Relaxed structures from a DFT study of Ru(cyclo[CCHCHCHCH])Cp adsorbed on Ru(10-11)

They can include metastable forms and reference structures, such as a clean host or a free molecule. Learned potentials proposed many of the starting structures, and made any amorphous part.

A slab (C10H9Ru97), relaxed in rev-vdW-DF2 with the first 48 atoms held:
116
Lattice="12.7002 0 0 -2.2867 12.4927 0 0 0 25" pbc="T T F"
Ru -0.196 1.928 6
Ru 6.154 1.928 6
Ru 1.54 4.01 6
Ru 7.89 4.01 6
Ru 3.275 6.092 6
Ru 9.625 6.092 6
Ru -1.339 8.174 6
Ru 5.011 8.174 6
Ru 0.396 10.256 6
Ru 6.746 10.256 6
Ru 2.132 12.338 6
Ru 8.482 12.338 6
Ru 2.401 1.528 6.343
Ru 8.751 1.528 6.343
Ru 4.136 3.61 6.343
Ru 10.486 3.61 6.343
Ru -0.478 5.692 6.343
Ru 5.872 5.692 6.343
Ru 1.257 7.774 6.343
Ru 7.607 7.774 6.343
Ru 2.993 9.856 6.343
Ru 9.343 9.856 6.343
Ru -1.622 11.938 6.343
Ru 4.728 11.938 6.343
Ru 4.419 1.61 8.058
Ru 10.769 1.61 8.058
Ru -0.196 3.692 8.058
Ru 6.154 3.692 8.058
Ru 1.54 5.774 8.058
Ru 7.89 5.774 8.058
Ru 3.275 7.856 8.058
Ru 9.625 7.856 8.058
Ru -1.339 9.939 8.058
Ru 5.011 9.939 8.058
Ru 0.396 12.021 8.058
Ru 6.746 12.021 8.058
Ru 0.665 1.21 8.401
Ru 7.015 1.21 8.401
Ru 2.401 3.292 8.401
Ru 8.751 3.292 8.401
Ru 4.136 5.374 8.401
Ru 10.486 5.374 8.401
Ru -0.478 7.456 8.401
Ru 5.872 7.456 8.401
Ru 1.257 9.539 8.401
Ru 7.607 9.539 8.401
Ru 2.993 11.621 8.401
Ru 9.343 11.621 8.401
Ru 2.678 1.3 10.15
Ru 9.018 1.302 10.134
Ru 4.411 3.376 10.149
Ru 10.759 3.379 10.145
Ru -0.193 5.46 10.145
Ru 3.261 9.637 10.147
Ru -1.34 11.706 10.131
Ru 5.004 11.708 10.133
Ru 6.142 5.467 10.151
Ru 1.53 7.543 10.157
Ru 7.878 7.543 10.159
Ru 9.622 9.633 10.19
Ru 5.273 0.897 10.473
Ru 11.623 0.882 10.483
Ru 0.661 2.974 10.477
Ru 7.01 2.984 10.479
Ru 2.399 5.061 10.48
Ru 8.739 5.073 10.479
Ru 4.133 7.148 10.486
Ru 10.467 7.15 10.474
Ru -0.494 9.234 10.473
Ru 5.875 9.234 10.499
Ru 1.245 11.308 10.48
Ru 7.612 11.288 10.518
Ru 0.969 0.971 12.145
Ru 7.314 0.959 12.13
Ru 2.7 3.037 12.141
Ru 9.052 3.058 12.133
Ru 4.428 5.116 12.141
Ru 10.811 5.098 12.122
Ru -0.157 7.191 12.129
Ru 1.543 9.289 12.145
Ru 3.278 11.381 12.141
Ru 6.137 7.184 12.155
Ru 7.936 9.305 12.229
Ru 9.629 11.407 12.218
Ru 3.53 0.582 12.431
Ru 9.942 0.645 12.438
Ru 5.269 2.653 12.425
Ru 11.627 2.668 12.416
Ru 0.669 4.745 12.428
Ru 6.979 4.71 12.417
Ru 2.396 6.826 12.435
Ru 4.105 8.92 12.414
Ru -0.485 11.024 12.413
Ru 8.796 6.726 12.485
Ru 10.56 8.872 12.496
Ru 5.789 10.946 12.476
Ru 7.612 11.231 14.199
C 8.413 9.353 14.266
C 7.67 8.107 14.375
C 9.841 9.025 14.51
C 8.602 7.019 14.612
C 9.928 7.591 14.642
H 6.597 8.045 14.58
H 10.812 7.047 14.973
H 10.528 9.713 15.01
H 9.994 1.592 15.145
H 8.34 6.069 15.078
H 7.604 0.317 15.238
C 9.825 0.577 15.502
C 6.27 12.401 15.564
C 6.476 11.111 16.149
C 8.53 12.198 16.059
H 9.592 12.411 16.144
H 5.709 10.365 16.342
C 7.871 10.997 16.45
H 8.352 10.128 16.891

A slab (C10H9Ru97), relaxed in rev-vdW-DF2 with the first 48 atoms held:
116
Lattice="12.7002 0 0 -2.2867 12.4927 0 0 0 25" pbc="T T F"
Ru -0.196 1.928 6
Ru 6.154 1.928 6
Ru 1.54 4.01 6
Ru 7.89 4.01 6
Ru 3.275 6.092 6
Ru 9.625 6.092 6
Ru -1.339 8.174 6
Ru 5.011 8.174 6
Ru 0.396 10.256 6
Ru 6.746 10.256 6
Ru 2.132 12.338 6
Ru 8.482 12.338 6
Ru 2.401 1.528 6.343
Ru 8.751 1.528 6.343
Ru 4.136 3.61 6.343
Ru 10.486 3.61 6.343
Ru -0.478 5.692 6.343
Ru 5.872 5.692 6.343
Ru 1.257 7.774 6.343
Ru 7.607 7.774 6.343
Ru 2.993 9.856 6.343
Ru 9.343 9.856 6.343
Ru -1.622 11.938 6.343
Ru 4.728 11.938 6.343
Ru 4.419 1.61 8.058
Ru 10.769 1.61 8.058
Ru -0.196 3.692 8.058
Ru 6.154 3.692 8.058
Ru 1.54 5.774 8.058
Ru 7.89 5.774 8.058
Ru 3.275 7.856 8.058
Ru 9.625 7.856 8.058
Ru -1.339 9.939 8.058
Ru 5.011 9.939 8.058
Ru 0.396 12.021 8.058
Ru 6.746 12.021 8.058
Ru 0.665 1.21 8.401
Ru 7.015 1.21 8.401
Ru 2.401 3.292 8.401
Ru 8.751 3.292 8.401
Ru 4.136 5.374 8.401
Ru 10.486 5.374 8.401
Ru -0.478 7.456 8.401
Ru 5.872 7.456 8.401
Ru 1.257 9.539 8.401
Ru 7.607 9.539 8.401
Ru 2.993 11.621 8.401
Ru 9.343 11.621 8.401
Ru 2.669 1.304 10.149
Ru 4.404 3.387 10.127
Ru 10.769 3.378 10.127
Ru 6.141 5.471 10.138
Ru 7.884 7.544 10.145
Ru 3.27 9.617 10.144
Ru 9.026 1.312 10.16
Ru -0.203 5.462 10.153
Ru 1.527 7.543 10.15
Ru 9.62 9.626 10.155
Ru -1.344 11.711 10.154
Ru 4.998 11.69 10.153
Ru 5.289 0.891 10.498
Ru 11.609 0.892 10.485
Ru 0.652 2.981 10.477
Ru 7.01 3 10.491
Ru 8.739 5.048 10.499
Ru 2.394 5.062 10.478
Ru 10.483 7.141 10.482
Ru 4.129 7.158 10.491
Ru -0.486 9.227 10.482
Ru 5.852 9.223 10.471
Ru 1.28 11.317 10.498
Ru 7.587 11.322 10.471
Ru 0.955 0.965 12.148
Ru 7.288 0.979 12.136
Ru 2.694 3.052 12.141
Ru 4.435 5.124 12.136
Ru 10.786 5.121 12.145
Ru -0.178 7.2 12.145
Ru 6.191 7.203 12.131
Ru 1.529 9.267 12.136
Ru 7.912 9.279 12.138
Ru 9.657 11.357 12.14
Ru 9.04 3.046 12.207
Ru 3.276 11.357 12.24
Ru 3.51 0.603 12.419
Ru 9.951 0.574 12.427
Ru 11.614 2.672 12.414
Ru 0.652 4.743 12.43
Ru 2.388 6.813 12.423
Ru 8.752 6.845 12.417
Ru 4.122 8.859 12.424
Ru 10.478 8.911 12.429
Ru -0.482 10.995 12.43
Ru 5.231 2.686 12.473
Ru 7.031 4.772 12.471
Ru 5.94 10.968 12.505
C 7.028 0.562 14.164
Ru 7.287 2.631 14.181
C 3.458 12.31 14.24
C 3.727 10.908 14.44
C 5.784 12.043 14.468
H 4.815 0.306 14.562
C 5.185 10.743 14.594
H 3.009 10.212 14.876
H 6.768 12.304 14.871
H 7.052 5.542 15
H 5.636 9.893 15.106
H 9.465 4.333 15.281
C 7.226 4.536 15.386
C 8.505 3.909 15.565
C 6.217 3.646 15.887
H 5.147 3.835 15.888
C 8.292 2.635 16.172
H 9.062 1.92 16.446
C 6.874 2.477 16.367
H 6.387 1.609 16.804

A slab (C10H9Ru97), relaxed in rev-vdW-DF2 with the first 48 atoms held:
116
Lattice="12.7002 0 0 -2.2867 12.4927 0 0 0 25" pbc="T T F"
Ru -0.196 1.928 6
Ru 6.154 1.928 6
Ru 1.54 4.01 6
Ru 7.89 4.01 6
Ru 3.275 6.092 6
Ru 9.625 6.092 6
Ru -1.339 8.174 6
Ru 5.011 8.174 6
Ru 0.396 10.256 6
Ru 6.746 10.256 6
Ru 2.132 12.338 6
Ru 8.482 12.338 6
Ru 2.401 1.528 6.343
Ru 8.751 1.528 6.343
Ru 4.136 3.61 6.343
Ru 10.486 3.61 6.343
Ru -0.478 5.692 6.343
Ru 5.872 5.692 6.343
Ru 1.257 7.774 6.343
Ru 7.607 7.774 6.343
Ru 2.993 9.856 6.343
Ru 9.343 9.856 6.343
Ru -1.622 11.938 6.343
Ru 4.728 11.938 6.343
Ru 4.419 1.61 8.058
Ru 10.769 1.61 8.058
Ru -0.196 3.692 8.058
Ru 6.154 3.692 8.058
Ru 1.54 5.774 8.058
Ru 7.89 5.774 8.058
Ru 3.275 7.856 8.058
Ru 9.625 7.856 8.058
Ru -1.339 9.939 8.058
Ru 5.011 9.939 8.058
Ru 0.396 12.021 8.058
Ru 6.746 12.021 8.058
Ru 0.665 1.21 8.401
Ru 7.015 1.21 8.401
Ru 2.401 3.292 8.401
Ru 8.751 3.292 8.401
Ru 4.136 5.374 8.401
Ru 10.486 5.374 8.401
Ru -0.478 7.456 8.401
Ru 5.872 7.456 8.401
Ru 1.257 9.539 8.401
Ru 7.607 9.539 8.401
Ru 2.993 11.621 8.401
Ru 9.343 11.621 8.401
Ru 2.675 1.305 10.149
Ru 9.025 1.3 10.135
Ru -0.215 5.471 10.109
Ru 1.528 7.547 10.149
Ru 7.886 7.544 10.148
Ru 9.62 9.609 10.121
Ru 5.004 11.707 10.15
Ru 4.413 3.384 10.153
Ru 10.766 3.378 10.153
Ru 6.151 5.469 10.153
Ru 3.267 9.628 10.156
Ru -1.354 11.709 10.155
Ru 5.265 0.9 10.485
Ru 11.631 0.907 10.512
Ru 0.647 2.988 10.502
Ru 6.997 2.977 10.476
Ru 2.393 5.05 10.487
Ru 8.746 5.06 10.475
Ru 4.127 7.148 10.479
Ru 10.489 7.139 10.471
Ru -0.488 9.241 10.473
Ru 5.869 9.227 10.478
Ru 1.238 11.326 10.481
Ru 7.613 11.319 10.484
Ru 7.321 0.945 12.137
Ru 9.056 3.03 12.126
Ru 4.468 5.142 12.133
Ru 10.78 5.133 12.126
Ru -0.17 7.196 12.131
Ru 6.185 7.207 12.144
Ru 1.558 9.287 12.143
Ru 7.915 9.287 12.132
Ru 3.296 11.37 12.142
Ru 0.963 0.955 12.241
Ru 2.731 3.094 12.169
Ru 9.636 11.358 12.177
Ru 3.571 0.555 12.441
Ru 5.334 2.671 12.426
Ru 7.025 4.747 12.425
Ru 8.749 6.833 12.427
Ru 2.407 6.852 12.421
Ru 4.131 8.908 12.428
Ru 10.48 8.906 12.408
Ru -0.476 10.938 12.433
Ru 5.853 10.977 12.421
Ru 9.845 0.537 12.468
Ru 11.608 2.663 12.546
Ru 0.66 4.792 12.53
C 0.487 1.954 14.119
Ru 11.79 0.49 14.201
C 1.963 1.804 14.187
C 2.568 3.125 14.333
C 0.208 3.418 14.33
C 1.491 4.111 14.437
H 2.428 0.917 14.646
H 3.518 3.261 14.855
H -0.647 3.736 14.932
H 1.621 5.022 15.028
H 8.635 10.242 15.04
H 6.838 12.25 15.356
C 8.841 11.225 15.456
C 7.894 12.287 15.615
H -1.674 11.096 15.978
C 10.107 11.676 15.955
C 10.858 0.906 16.213
C 12.218 0.519 16.425
H 10.412 1.864 16.465
H 0.295 1.148 16.852

A slab (C10H9Ru97), relaxed in rev-vdW-DF2 with the first 48 atoms held:
116
Lattice="12.7002 0 0 -2.2867 12.4927 0 0 0 25" pbc="T T F"
Ru -0.196 1.928 6
Ru 6.154 1.928 6
Ru 1.54 4.01 6
Ru 7.89 4.01 6
Ru 3.275 6.092 6
Ru 9.625 6.092 6
Ru -1.339 8.174 6
Ru 5.011 8.174 6
Ru 0.396 10.256 6
Ru 6.746 10.256 6
Ru 2.132 12.338 6
Ru 8.482 12.338 6
Ru 2.401 1.528 6.343
Ru 8.751 1.528 6.343
Ru 4.136 3.61 6.343
Ru 10.486 3.61 6.343
Ru -0.478 5.692 6.343
Ru 5.872 5.692 6.343
Ru 1.257 7.774 6.343
Ru 7.607 7.774 6.343
Ru 2.993 9.856 6.343
Ru 9.343 9.856 6.343
Ru -1.622 11.938 6.343
Ru 4.728 11.938 6.343
Ru 4.419 1.61 8.058
Ru 10.769 1.61 8.058
Ru -0.196 3.692 8.058
Ru 6.154 3.692 8.058
Ru 1.54 5.774 8.058
Ru 7.89 5.774 8.058
Ru 3.275 7.856 8.058
Ru 9.625 7.856 8.058
Ru -1.339 9.939 8.058
Ru 5.011 9.939 8.058
Ru 0.396 12.021 8.058
Ru 6.746 12.021 8.058
Ru 0.665 1.21 8.401
Ru 7.015 1.21 8.401
Ru 2.401 3.292 8.401
Ru 8.751 3.292 8.401
Ru 4.136 5.374 8.401
Ru 10.486 5.374 8.401
Ru -0.478 7.456 8.401
Ru 5.872 7.456 8.401
Ru 1.257 9.539 8.401
Ru 7.607 9.539 8.401
Ru 2.993 11.621 8.401
Ru 9.343 11.621 8.401
Ru 2.678 1.298 10.15
Ru 10.774 3.378 10.13
Ru 6.139 5.469 10.11
Ru 1.528 7.549 10.149
Ru 3.269 9.626 10.148
Ru 5 11.702 10.127
Ru 9.027 1.302 10.17
Ru 4.418 3.376 10.159
Ru -0.205 5.464 10.158
Ru 7.888 7.542 10.167
Ru 9.62 9.63 10.151
Ru -1.343 11.711 10.151
Ru 5.284 0.907 10.486
Ru 11.621 0.9 10.475
Ru 0.663 2.984 10.478
Ru 7.011 2.983 10.49
Ru 8.733 5.047 10.491
Ru 2.401 5.061 10.487
Ru 4.151 7.143 10.493
Ru 10.469 7.143 10.486
Ru -0.486 9.224 10.481
Ru 5.881 9.2 10.493
Ru 1.251 11.311 10.475
Ru 7.599 11.315 10.474
Ru 0.965 0.965 12.145
Ru 2.699 3.032 12.141
Ru 4.397 5.099 12.147
Ru 10.797 5.111 12.14
Ru -0.185 7.2 12.148
Ru 1.549 9.293 12.144
Ru 7.923 9.333 12.138
Ru 3.286 11.375 12.137
Ru 9.652 11.382 12.143
Ru 7.321 0.982 12.178
Ru 9.059 3.005 12.205
Ru 6.185 7.252 12.199
Ru 9.912 0.549 12.435
Ru 3.526 0.573 12.424
Ru 11.624 2.665 12.419
Ru 0.657 4.745 12.432
Ru 7.043 4.733 12.422
Ru 2.388 6.837 12.417
Ru 4.109 8.933 12.415
Ru 10.505 8.945 12.419
Ru -0.484 10.994 12.427
Ru 5.854 11 12.403
Ru 5.233 2.597 12.489
Ru 8.815 6.835 12.526
Ru 7.219 2.872 14.235
C 6.085 5.8 14.343
C 7.263 4.95 14.435
C 6.479 7.202 14.367
H 5.065 5.459 14.556
C 8.408 5.865 14.581
C 7.945 7.221 14.564
H 5.838 7.972 14.806
H 4.582 12.406 14.847
H 9.39 5.538 14.925
H 8.463 8.062 15.026
C 7.04 0.877 15.322
H 9.285 1.028 15.369
C 8.317 1.463 15.608
H 4.951 1.599 15.731
C 6.024 1.761 15.804
C 8.094 2.703 16.272
C 6.668 2.889 16.387
H 8.861 3.387 16.625
H 6.172 3.739 16.848
